Relaxed structures from a DFT study of an adlayer of dmpd on Ru(10-15)

They can include metastable forms and reference structures, such as a clean host or a free molecule. Learned potentials proposed many of the starting structures, and made any amorphous part.

A slab (C14H22Ru80), relaxed in rev-vdW-DF2 with the first 40 atoms held:
116
Lattice="12.5651 0 0 -1.1695 10.7792 0 0 0 27.5" pbc="T T F"
Ru 6.883 0.747 6
Ru 6.591 3.442 6
Ru 6.299 6.136 6
Ru 6.006 8.831 6
Ru 0.308 0.034 6.134
Ru 0.016 2.728 6.134
Ru -0.276 5.423 6.134
Ru -0.569 8.118 6.134
Ru 4.544 1.856 6.803
Ru 4.252 4.551 6.803
Ru 3.96 7.246 6.803
Ru 3.667 9.941 6.803
Ru 10.535 1.143 6.937
Ru 10.242 3.838 6.937
Ru 9.95 6.533 6.937
Ru 9.657 9.227 6.937
Ru 2.498 0.271 7.607
Ru 2.205 2.966 7.607
Ru 1.913 5.661 7.607
Ru 1.621 8.355 7.607
Ru 8.196 2.252 7.741
Ru 7.903 4.947 7.741
Ru 7.611 7.642 7.741
Ru 7.318 10.337 7.741
Ru 0.159 1.381 8.41
Ru -0.134 4.075 8.41
Ru -0.426 6.77 8.41
Ru -0.718 9.465 8.41
Ru 6.149 0.667 8.544
Ru 5.857 3.362 8.544
Ru 5.564 6.057 8.544
Ru 5.272 8.752 8.544
Ru 10.385 2.49 9.214
Ru 10.092 5.185 9.214
Ru 9.8 7.88 9.214
Ru 9.508 10.574 9.214
Ru 3.81 1.777 9.348
Ru 3.518 4.471 9.348
Ru 3.225 7.166 9.348
Ru 2.933 9.861 9.348
Ru 8.339 0.91 10.013
Ru 8.052 3.604 10.014
Ru 7.763 6.291 10.021
Ru 7.472 8.989 10.016
Ru 1.756 0.197 10.118
Ru 1.473 2.886 10.123
Ru 1.178 5.585 10.12
Ru 0.888 8.281 10.115
Ru 5.997 2.013 10.791
Ru 5.708 4.712 10.793
Ru 5.42 7.41 10.769
Ru 5.126 10.098 10.767
Ru 11.979 1.303 10.926
Ru 11.101 9.368 10.937
Ru 11.678 3.988 10.963
Ru 11.384 6.688 10.953
Ru 3.914 0.429 11.623
Ru 3.339 5.815 11.613
Ru 3.06 8.514 11.627
Ru 9.615 2.403 11.718
Ru 3.646 3.123 11.661
Ru 9.336 5.101 11.738
Ru 9.033 7.8 11.736
Ru 8.735 10.491 11.707
Ru 1.599 1.536 12.323
Ru 1.305 4.248 12.325
Ru 0.997 6.939 12.323
Ru 0.726 9.628 12.314
Ru 7.561 0.827 12.46
Ru 7.241 3.512 12.479
Ru 6.982 6.208 12.462
Ru 6.703 8.909 12.452
Ru 11.881 2.68 13.147
Ru 11.647 5.384 13.097
Ru 11.335 8.054 13.131
Ru 11 10.732 13.13
Ru 5.302 1.952 13.255
Ru 5.011 4.62 13.255
Ru 4.709 7.315 13.287
Ru 4.417 10.031 13.291
H 10.302 0.615 15
H 9.115 2.587 15.01
C 10.772 9.453 14.987
C 11.312 1.038 15.065
C 4.46 6.183 15.144
C 5.123 0.292 15.159
C 11.274 2.482 15.227
C -0.156 3.353 15.181
H 9.716 9.206 15.15
C 12.354 0.052 15.254
H 3.38 6.164 15.328
H 7.335 7.957 15.333
C 4.461 8.652 15.307
H 7.125 9.909 15.335
H 4.064 0.09 15.354
H 1.647 1.185 15.442
H 0.861 3.018 15.384
H 9.886 4.145 15.366
C 5.211 7.407 15.379
H 3.375 8.537 15.409
H 11.469 8.684 15.384
C 4.938 10.024 15.383
H 5.431 1.311 15.48
H -0.333 4.396 15.482
H 4.966 5.246 15.468
C 9.925 3.066 15.583
H 7.627 0.73 15.674
H 7.003 6.258 15.665
H 0.613 10.227 15.759
C 1.129 0.324 15.887
C 6.642 7.282 15.85
C 6.314 10.433 15.855
H 9.726 2.918 16.661
H 6.709 7.48 16.935
H 6.422 10.248 16.939
H 1.013 0.514 16.97

A slab (C21H33Ru80), relaxed in rev-vdW-DF2 with the first 40 atoms held:
134
Lattice="12.5651 0 0 -1.1695 10.7792 0 0 0 27.5" pbc="T T F"
Ru 6.883 0.747 6
Ru 6.591 3.442 6
Ru 6.299 6.136 6
Ru 6.006 8.831 6
Ru 0.308 0.034 6.134
Ru 0.016 2.728 6.134
Ru -0.276 5.423 6.134
Ru -0.569 8.118 6.134
Ru 4.544 1.856 6.803
Ru 4.252 4.551 6.803
Ru 3.96 7.246 6.803
Ru 3.667 9.941 6.803
Ru 10.535 1.143 6.937
Ru 10.242 3.838 6.937
Ru 9.95 6.533 6.937
Ru 9.657 9.227 6.937
Ru 2.498 0.271 7.607
Ru 2.205 2.966 7.607
Ru 1.913 5.661 7.607
Ru 1.621 8.355 7.607
Ru 8.196 2.252 7.741
Ru 7.903 4.947 7.741
Ru 7.611 7.642 7.741
Ru 7.318 10.337 7.741
Ru 0.159 1.381 8.41
Ru -0.134 4.075 8.41
Ru -0.426 6.77 8.41
Ru -0.718 9.465 8.41
Ru 6.149 0.667 8.544
Ru 5.857 3.362 8.544
Ru 5.564 6.057 8.544
Ru 5.272 8.752 8.544
Ru 10.385 2.49 9.214
Ru 10.092 5.185 9.214
Ru 9.8 7.88 9.214
Ru 9.508 10.574 9.214
Ru 3.81 1.777 9.348
Ru 3.518 4.471 9.348
Ru 3.225 7.166 9.348
Ru 2.933 9.861 9.348
Ru 8.339 0.91 10.01
Ru 8.048 3.598 10.003
Ru 7.767 6.294 10.006
Ru 7.472 8.985 10.007
Ru 1.77 0.203 10.114
Ru 1.472 2.893 10.127
Ru 1.179 5.6 10.098
Ru 0.902 8.275 10.134
Ru 5.997 2.007 10.779
Ru 5.711 4.704 10.782
Ru 5.42 7.405 10.779
Ru 5.125 10.096 10.768
Ru 11.688 4.007 10.936
Ru 11.093 9.374 10.949
Ru 11.972 1.282 10.953
Ru 11.394 6.684 10.959
Ru 3.942 0.427 11.611
Ru 3.635 3.13 11.608
Ru 9.619 2.396 11.735
Ru 9.335 5.099 11.726
Ru 3.354 5.801 11.657
Ru 9.052 7.779 11.707
Ru 3.061 8.535 11.657
Ru 8.739 10.498 11.699
Ru 1.607 1.529 12.301
Ru 1.032 6.924 12.314
Ru 0.726 9.632 12.335
Ru 1.271 4.219 12.361
Ru 7.552 0.826 12.457
Ru 7.287 3.504 12.456
Ru 6.965 6.192 12.461
Ru 6.68 8.885 12.454
Ru 11.886 2.68 13.104
Ru 11.388 8.095 13.15
Ru 11.562 5.369 13.196
Ru 4.727 7.296 13.202
Ru 10.981 10.744 13.177
Ru 5.272 1.947 13.314
Ru 5.041 4.667 13.26
Ru 4.438 9.967 13.35
H 1.225 9.509 14.254
C 1.074 3.765 14.467
H 7.737 9.093 14.494
C 0.152 9.237 14.547
H 9.73 2.444 14.721
H 0.517 2.83 14.744
H 2.124 3.565 14.72
H 9.321 7.423 14.716
H 8.452 4.527 14.849
H 9.261 0.029 14.902
C 10.711 2.918 14.852
H 2.308 6.202 14.867
C 10.177 8.085 14.876
H 2.171 1.216 15.047
C 9.784 9.482 14.965
C 4.955 3.236 15.118
C 10.599 4.379 15.061
C 0.522 4.975 15.07
C 8.34 9.764 15.139
C -0.504 10.452 15.112
H 0.318 8.388 15.231
C 4.89 0.804 15.318
C 5.43 9.766 15.31
H 6.229 10.491 15.288
H 3.817 0.957 15.367
H 7.852 1.732 15.409
C 5.677 2.006 15.43
H 3.885 3.256 15.37
H 5.478 4.167 15.436
C 11.729 5.181 15.414
C 10.675 10.493 15.371
C 4.109 10.203 15.535
C 9.246 4.828 15.554
C 1.546 5.934 15.621
H 11.261 2.426 15.671
H 9.172 5.908 15.713
H 10.807 7.761 15.714
H 5.714 8.769 15.659
C 1.497 0.737 15.774
H 11.433 0.584 15.882
H 11.524 6.092 15.978
H 1.09 6.853 16.013
H 3.413 8.216 15.996
H 2.119 9.435 16.018
C 7.038 2.05 16.078
H 0.864 1.52 16.213
C 3.173 9.261 16.247
H 8.049 9.538 16.183
H 7.266 3.074 16.394
H 9.043 4.33 16.521
H 2.078 5.442 16.457
H 2.103 0.314 16.592
H 7.058 1.401 16.97
H 3.3 9.383 17.339

A slab (C21H33Ru80), relaxed in rev-vdW-DF2 with the first 40 atoms held:
134
Lattice="12.5651 0 0 -1.1695 10.7792 0 0 0 27.5" pbc="T T F"
Ru 6.883 0.747 6
Ru 6.591 3.442 6
Ru 6.299 6.136 6
Ru 6.006 8.831 6
Ru 0.308 0.034 6.134
Ru 0.016 2.728 6.134
Ru -0.276 5.423 6.134
Ru -0.569 8.118 6.134
Ru 4.544 1.856 6.803
Ru 4.252 4.551 6.803
Ru 3.96 7.246 6.803
Ru 3.667 9.941 6.803
Ru 10.535 1.143 6.937
Ru 10.242 3.838 6.937
Ru 9.95 6.533 6.937
Ru 9.657 9.227 6.937
Ru 2.498 0.271 7.607
Ru 2.205 2.966 7.607
Ru 1.913 5.661 7.607
Ru 1.621 8.355 7.607
Ru 8.196 2.252 7.741
Ru 7.903 4.947 7.741
Ru 7.611 7.642 7.741
Ru 7.318 10.337 7.741
Ru 0.159 1.381 8.41
Ru -0.134 4.075 8.41
Ru -0.426 6.77 8.41
Ru -0.718 9.465 8.41
Ru 6.149 0.667 8.544
Ru 5.857 3.362 8.544
Ru 5.564 6.057 8.544
Ru 5.272 8.752 8.544
Ru 10.385 2.49 9.214
Ru 10.092 5.185 9.214
Ru 9.8 7.88 9.214
Ru 9.508 10.574 9.214
Ru 3.81 1.777 9.348
Ru 3.518 4.471 9.348
Ru 3.225 7.166 9.348
Ru 2.933 9.861 9.348
Ru 8.339 0.91 10.01
Ru 8.049 3.599 10.003
Ru 7.767 6.294 10.006
Ru 7.471 8.985 10.006
Ru 1.77 0.202 10.115
Ru 1.472 2.892 10.127
Ru 1.179 5.6 10.098
Ru 0.903 8.274 10.134
Ru 5.997 2.007 10.779
Ru 5.712 4.704 10.782
Ru 5.42 7.405 10.779
Ru 5.125 10.097 10.769
Ru 11.687 4.007 10.936
Ru 11.093 9.374 10.948
Ru 11.972 1.282 10.952
Ru 11.395 6.683 10.958
Ru 3.942 0.427 11.611
Ru 3.635 3.131 11.608
Ru 9.618 2.397 11.736
Ru 9.336 5.099 11.73
Ru 3.355 5.801 11.656
Ru 9.051 7.779 11.706
Ru 3.062 8.536 11.658
Ru 8.74 10.499 11.699
Ru 1.609 1.528 12.3
Ru 1.034 6.923 12.312
Ru 0.725 9.631 12.336
Ru 1.273 4.215 12.36
Ru 7.552 0.827 12.457
Ru 7.289 3.506 12.455
Ru 6.966 6.192 12.462
Ru 6.68 8.886 12.454
Ru 11.883 2.681 13.105
Ru 11.386 8.095 13.147
Ru 11.565 5.368 13.196
Ru 4.728 7.297 13.203
Ru 10.982 10.744 13.177
Ru 5.269 1.95 13.313
Ru 5.042 4.67 13.26
Ru 4.439 9.969 13.352
H 1.219 9.487 14.258
C 1.102 3.728 14.459
H 7.73 9.095 14.491
C 0.144 9.22 14.552
H 9.713 2.526 14.712
H 0.513 2.811 14.733
H 2.145 3.494 14.706
H 9.305 7.426 14.697
H 9.26 0.033 14.882
C 10.711 2.96 14.85
H 8.502 4.69 14.919
H 2.443 6.074 14.866
C 10.164 8.083 14.864
C 9.779 9.482 14.957
H 2.186 1.184 15.055
C 4.97 3.251 15.118
C 10.646 4.423 15.082
C 0.59 4.952 15.061
C 8.336 9.77 15.129
C -0.506 10.441 15.114
H 0.307 8.374 15.24
C 4.904 0.822 15.326
C 5.427 9.764 15.312
H 6.234 10.481 15.296
H 3.834 0.985 15.394
H 7.858 1.647 15.396
C 5.699 2.021 15.418
H 3.904 3.27 15.388
H 5.496 4.183 15.43
C 11.804 5.197 15.41
C 10.673 10.488 15.368
C 4.112 10.217 15.539
C 9.32 4.897 15.63
C 1.64 5.888 15.601
H 11.235 2.437 15.668
H 10.788 7.75 15.704
H 5.699 8.765 15.663
C 1.499 0.72 15.778
H 11.433 0.582 15.88
H 9.306 5.964 15.873
H 1.221 6.849 15.923
C 7.072 2.074 16.037
H 11.633 6.117 15.972
H 3.401 8.236 15.999
H 2.115 9.462 16.014
H 0.87 1.513 16.205
H 7.352 3.115 16.231
C 3.167 9.282 16.248
H 8.046 9.554 16.175
H 2.109 5.415 16.485
H 2.091 0.295 16.606
H 9.11 4.341 16.562
H 7.081 1.526 16.995
H 3.289 9.406 17.34

A slab (C21H33Ru80), relaxed in rev-vdW-DF2 with the first 40 atoms held:
134
Lattice="12.5651 0 0 -1.1695 10.7792 0 0 0 27.5" pbc="T T F"
Ru 6.883 0.747 6
Ru 6.591 3.442 6
Ru 6.299 6.136 6
Ru 6.006 8.831 6
Ru 0.308 0.034 6.134
Ru 0.016 2.728 6.134
Ru -0.276 5.423 6.134
Ru -0.569 8.118 6.134
Ru 4.544 1.856 6.803
Ru 4.252 4.551 6.803
Ru 3.96 7.246 6.803
Ru 3.667 9.941 6.803
Ru 10.535 1.143 6.937
Ru 10.242 3.838 6.937
Ru 9.95 6.533 6.937
Ru 9.657 9.227 6.937
Ru 2.498 0.271 7.607
Ru 2.205 2.966 7.607
Ru 1.913 5.661 7.607
Ru 1.621 8.355 7.607
Ru 8.196 2.252 7.741
Ru 7.903 4.947 7.741
Ru 7.611 7.642 7.741
Ru 7.318 10.337 7.741
Ru 0.159 1.381 8.41
Ru -0.134 4.075 8.41
Ru -0.426 6.77 8.41
Ru -0.718 9.465 8.41
Ru 6.149 0.667 8.544
Ru 5.857 3.362 8.544
Ru 5.564 6.057 8.544
Ru 5.272 8.752 8.544
Ru 10.385 2.49 9.214
Ru 10.092 5.185 9.214
Ru 9.8 7.88 9.214
Ru 9.508 10.574 9.214
Ru 3.81 1.777 9.348
Ru 3.518 4.471 9.348
Ru 3.225 7.166 9.348
Ru 2.933 9.861 9.348
Ru 8.339 0.911 10.01
Ru 8.049 3.598 10.003
Ru 7.767 6.294 10.006
Ru 7.472 8.985 10.006
Ru 1.77 0.202 10.115
Ru 1.472 2.893 10.127
Ru 1.179 5.6 10.098
Ru 0.903 8.275 10.134
Ru 5.997 2.007 10.779
Ru 5.712 4.704 10.782
Ru 5.42 7.405 10.779
Ru 5.125 10.097 10.769
Ru 11.688 4.007 10.937
Ru 11.093 9.374 10.948
Ru 11.972 1.282 10.953
Ru 11.395 6.683 10.958
Ru 3.942 0.427 11.611
Ru 3.635 3.131 11.608
Ru 9.619 2.397 11.736
Ru 9.336 5.099 11.729
Ru 3.355 5.801 11.656
Ru 9.052 7.779 11.706
Ru 3.061 8.536 11.658
Ru 8.74 10.499 11.699
Ru 1.608 1.529 12.301
Ru 1.034 6.924 12.313
Ru 0.725 9.631 12.336
Ru 1.272 4.217 12.36
Ru 7.552 0.827 12.457
Ru 7.288 3.505 12.456
Ru 6.966 6.192 12.461
Ru 6.679 8.886 12.454
Ru 11.886 2.68 13.105
Ru 11.385 8.095 13.147
Ru 11.565 5.368 13.197
Ru 4.727 7.298 13.202
Ru 10.98 10.743 13.177
Ru 5.27 1.95 13.314
Ru 5.043 4.67 13.26
Ru 4.438 9.969 13.351
H 1.216 9.495 14.256
C 1.096 3.746 14.462
H 7.726 9.1 14.493
C 0.143 9.225 14.551
H 9.729 2.487 14.725
H 0.522 2.821 14.738
H 2.144 3.529 14.709
H 9.302 7.428 14.695
H 9.257 0.036 14.892
C 10.719 2.941 14.855
H 8.485 4.616 14.888
H 2.392 6.132 14.865
C 10.161 8.084 14.863
C 9.775 9.484 14.958
H 2.176 1.194 15.053
C 4.969 3.252 15.119
C 10.632 4.404 15.074
C 0.567 4.964 15.065
C 8.332 9.772 15.133
C -0.51 10.443 15.114
H 0.308 8.378 15.238
C 4.896 0.823 15.323
C 5.423 9.772 15.312
H 6.227 10.493 15.293
H 3.824 0.984 15.385
H 7.86 1.708 15.391
C 5.691 2.02 15.425
H 3.902 3.274 15.385
H 5.498 4.182 15.432
C 11.777 5.191 15.412
C 10.669 10.49 15.368
C 4.106 10.218 15.536
C 9.293 4.866 15.597
C 1.606 5.91 15.608
H 11.26 2.434 15.671
H 10.784 7.751 15.704
H 5.702 8.775 15.664
C 1.494 0.724 15.777
H 9.251 5.94 15.803
H 11.428 0.583 15.88
H 11.59 6.108 15.975
H 1.17 6.854 15.96
H 3.404 8.236 16.003
H 2.112 9.455 16.008
C 7.06 2.064 16.056
H 0.863 1.513 16.21
C 3.163 9.282 16.246
H 8.043 9.551 16.179
H 7.31 3.095 16.33
H 9.086 4.335 16.545
H 2.102 5.429 16.472
H 2.092 0.3 16.601
H 7.079 1.448 16.971
H 3.281 9.412 17.339

A slab (C21H33Ru80), relaxed in rev-vdW-DF2 with the first 40 atoms held:
134
Lattice="12.5651 0 0 -1.1695 10.7792 0 0 0 27.5" pbc="T T F"
Ru 6.883 0.747 6
Ru 6.591 3.442 6
Ru 6.299 6.136 6
Ru 6.006 8.831 6
Ru 0.308 0.034 6.134
Ru 0.016 2.728 6.134
Ru -0.276 5.423 6.134
Ru -0.569 8.118 6.134
Ru 4.544 1.856 6.803
Ru 4.252 4.551 6.803
Ru 3.96 7.246 6.803
Ru 3.667 9.941 6.803
Ru 10.535 1.143 6.937
Ru 10.242 3.838 6.937
Ru 9.95 6.533 6.937
Ru 9.657 9.227 6.937
Ru 2.498 0.271 7.607
Ru 2.205 2.966 7.607
Ru 1.913 5.661 7.607
Ru 1.621 8.355 7.607
Ru 8.196 2.252 7.741
Ru 7.903 4.947 7.741
Ru 7.611 7.642 7.741
Ru 7.318 10.337 7.741
Ru 0.159 1.381 8.41
Ru -0.134 4.075 8.41
Ru -0.426 6.77 8.41
Ru -0.718 9.465 8.41
Ru 6.149 0.667 8.544
Ru 5.857 3.362 8.544
Ru 5.564 6.057 8.544
Ru 5.272 8.752 8.544
Ru 10.385 2.49 9.214
Ru 10.092 5.185 9.214
Ru 9.8 7.88 9.214
Ru 9.508 10.574 9.214
Ru 3.81 1.777 9.348
Ru 3.518 4.471 9.348
Ru 3.225 7.166 9.348
Ru 2.933 9.861 9.348
Ru 8.342 0.909 10.015
Ru 8.049 3.599 10.005
Ru 7.766 6.295 10.009
Ru 7.47 8.985 10.004
Ru 1.767 0.203 10.113
Ru 1.475 2.883 10.12
Ru 1.186 5.601 10.112
Ru 0.9 8.272 10.133
Ru 5.998 2.005 10.782
Ru 5.711 4.705 10.784
Ru 5.419 7.405 10.78
Ru 5.126 10.097 10.771
Ru 11.087 9.376 10.95
Ru 11.969 1.298 10.951
Ru 11.667 3.992 10.954
Ru 11.391 6.685 10.966
Ru 3.941 0.426 11.609
Ru 3.642 3.123 11.601
Ru 9.61 2.388 11.72
Ru 9.331 5.104 11.709
Ru 3.362 5.81 11.651
Ru 9.05 7.778 11.706
Ru 3.059 8.535 11.656
Ru 8.739 10.5 11.696
Ru 1.602 1.528 12.302
Ru 1.3 4.237 12.317
Ru 1.025 6.927 12.316
Ru 0.711 9.629 12.335
Ru 7.548 0.821 12.463
Ru 7.275 3.5 12.463
Ru 6.957 6.195 12.462
Ru 6.683 8.886 12.456
Ru 11.963 2.696 13.151
Ru 11.603 5.375 13.203
Ru 4.725 7.296 13.204
Ru 11.369 8.075 13.18
Ru 10.982 10.768 13.167
Ru 5.266 1.943 13.315
Ru 5.034 4.662 13.26
Ru 4.441 9.963 13.353
H 1.901 3.988 14.15
H 1.186 9.588 14.21
C 0.826 3.724 14.49
H 7.77 8.691 14.493
C 0.133 9.23 14.53
H 8.356 3.806 14.664
H 9.93 2.05 14.822
H 8.014 10.458 14.753
C 10.8 2.709 14.927
C 10.456 4.126 15.03
H 8.746 5.5 15.013
H 2.018 6.221 15.014
H 9.54 7.159 14.991
C 10.309 7.933 15.023
C 9.781 9.27 14.997
C 4.812 3.185 15.109
C 0.248 4.961 15.085
C 8.314 9.456 15.089
C -0.578 10.409 15.118
H 3.718 0.844 15.245
H 1.052 2.915 15.198
H 0.411 8.414 15.216
C 4.799 0.74 15.274
H 2.075 1.199 15.285
H 3.724 3.188 15.261
C 9.012 4.465 15.263
C 5.407 9.767 15.323
C 10.586 10.385 15.317
H 6.195 10.509 15.332
C 11.442 5.072 15.411
C 5.535 1.967 15.46
H 5.293 4.124 15.469
C 4.065 10.157 15.518
H 7.717 1.75 15.618
H 11.471 2.38 15.732
C 1.241 5.897 15.729
H 5.704 8.773 15.668
H 11.278 0.448 15.819
H 11.059 7.769 15.804
C 1.367 0.644 15.914
H 3.393 8.147 15.927
H 11.123 5.939 15.985
H 2.09 9.356 15.986
H 8.002 9.307 16.14
C 6.837 2.018 16.223
H 0.758 6.785 16.16
C 3.146 9.183 16.207
H 8.771 4.283 16.328
H 0.693 1.37 16.391
H 7.002 3.032 16.608
H 1.757 5.368 16.553
H 1.936 0.154 16.723
H 6.795 1.327 17.08
H 3.275 9.278 17.302

A slab (C28H44Ru80), relaxed in rev-vdW-DF2 with the first 40 atoms held:
152
Lattice="12.5651 0 0 -1.1695 10.7792 0 0 0 27.5" pbc="T T F"
Ru 6.883 0.747 6
Ru 6.591 3.442 6
Ru 6.299 6.136 6
Ru 6.006 8.831 6
Ru 0.308 0.034 6.134
Ru 0.016 2.728 6.134
Ru -0.276 5.423 6.134
Ru -0.569 8.118 6.134
Ru 4.544 1.856 6.803
Ru 4.252 4.551 6.803
Ru 3.96 7.246 6.803
Ru 3.667 9.941 6.803
Ru 10.535 1.143 6.937
Ru 10.242 3.838 6.937
Ru 9.95 6.533 6.937
Ru 9.657 9.227 6.937
Ru 2.498 0.271 7.607
Ru 2.205 2.966 7.607
Ru 1.913 5.661 7.607
Ru 1.621 8.355 7.607
Ru 8.196 2.252 7.741
Ru 7.903 4.947 7.741
Ru 7.611 7.642 7.741
Ru 7.318 10.337 7.741
Ru 0.159 1.381 8.41
Ru -0.134 4.075 8.41
Ru -0.426 6.77 8.41
Ru -0.718 9.465 8.41
Ru 6.149 0.667 8.544
Ru 5.857 3.362 8.544
Ru 5.564 6.057 8.544
Ru 5.272 8.752 8.544
Ru 10.385 2.49 9.214
Ru 10.092 5.185 9.214
Ru 9.8 7.88 9.214
Ru 9.508 10.574 9.214
Ru 3.81 1.777 9.348
Ru 3.518 4.471 9.348
Ru 3.225 7.166 9.348
Ru 2.933 9.861 9.348
Ru 8.343 0.906 10.018
Ru 8.048 3.597 10.007
Ru 7.762 6.295 10.006
Ru 7.47 8.985 10.007
Ru 1.768 0.206 10.114
Ru 1.475 2.886 10.129
Ru 1.185 5.597 10.117
Ru 0.898 8.274 10.132
Ru 5.996 2.003 10.783
Ru 5.7 4.701 10.776
Ru 5.426 7.401 10.769
Ru 5.124 10.098 10.772
Ru 11.673 3.986 10.948
Ru 11.089 9.379 10.946
Ru 11.968 1.295 10.955
Ru 11.386 6.683 10.953
Ru 3.943 0.426 11.618
Ru 3.649 3.135 11.618
Ru 3.364 5.799 11.629
Ru 3.059 8.53 11.637
Ru 9.616 2.383 11.711
Ru 9.326 5.106 11.698
Ru 9.041 7.775 11.711
Ru 8.739 10.496 11.702
Ru 1.597 1.53 12.311
Ru 1.293 4.245 12.338
Ru 1.011 6.92 12.314
Ru 0.714 9.634 12.333
Ru 6.978 6.195 12.45
Ru 7.549 0.809 12.462
Ru 7.253 3.505 12.472
Ru 6.67 8.878 12.456
Ru 11.952 2.688 13.158
Ru 11.566 5.373 13.18
Ru 4.71 7.296 13.213
Ru 11.378 8.078 13.158
Ru 10.984 10.76 13.177
Ru 5.3 1.928 13.329
Ru 5.029 4.645 13.338
Ru 4.411 9.934 13.354
H 1.811 4.104 14.216
H 1.219 9.562 14.215
H 8.27 3.575 14.505
C 0.745 3.783 14.532
H 7.766 8.807 14.514
C 0.16 9.225 14.523
H 9.946 1.896 14.818
H 8.597 5.31 14.8
C 10.766 2.615 14.923
H 3.846 6.981 14.887
H 9.479 7.202 14.884
H 8.042 10.546 14.87
C 10.335 4.002 14.972
C 4.385 5.96 15.021
C 10.275 7.949 14.963
C 9.791 9.308 15.011
C 8.872 4.292 15.105
C 0.071 4.985 15.107
H 3.491 5.32 15.119
C 8.33 9.523 15.149
C -0.539 10.406 15.114
H 2.1 1.217 15.186
H 0.994 2.984 15.246
C 4.977 3.041 15.233
H 1.682 6.442 15.167
H 0.4 8.39 15.198
C 4.848 0.609 15.255
H 3.773 0.77 15.261
C 5.393 9.616 15.31
H 6.183 10.353 15.266
H 3.896 3.079 15.426
C 11.242 5.018 15.357
C 10.632 10.386 15.352
C 5.651 1.784 15.465
H 6.905 6.736 15.542
C 4.068 10.029 15.545
H 7.838 1.543 15.601
H 5.531 3.897 15.634
H 11.453 2.354 15.738
H 11.007 7.719 15.747
H 5.697 8.628 15.653
C 0.94 5.976 15.835
H 11.35 0.45 15.875
C 1.429 0.662 15.86
H 10.842 5.868 15.903
H 2.1 9.182 15.991
C 6.957 1.751 16.226
H 8.567 4.139 16.156
H 8.027 9.323 16.195
C 5.095 6.044 16.34
H 0.345 6.772 16.307
H 0.767 1.388 16.352
H 3.48 8.13 16.394
C 3.133 9.169 16.352
C 6.342 6.558 16.473
H 2.04 0.193 16.65
H 1.492 5.46 16.641
H 7.121 2.722 16.71
H 6.915 0.981 17.013
H 9.051 6.892 17.05
H 3.822 4.599 17.295
H 3.121 9.552 17.39
C 4.284 5.573 17.524
C 7.004 6.95 17.727
H 3.454 6.264 17.751
C 8.447 6.56 17.909
H 8.558 5.465 17.969
H 4.896 5.476 18.43
H 5.342 8.028 18.511
C 6.37 7.694 18.652
H 8.869 7.003 18.821
H 6.875 8.006 19.569
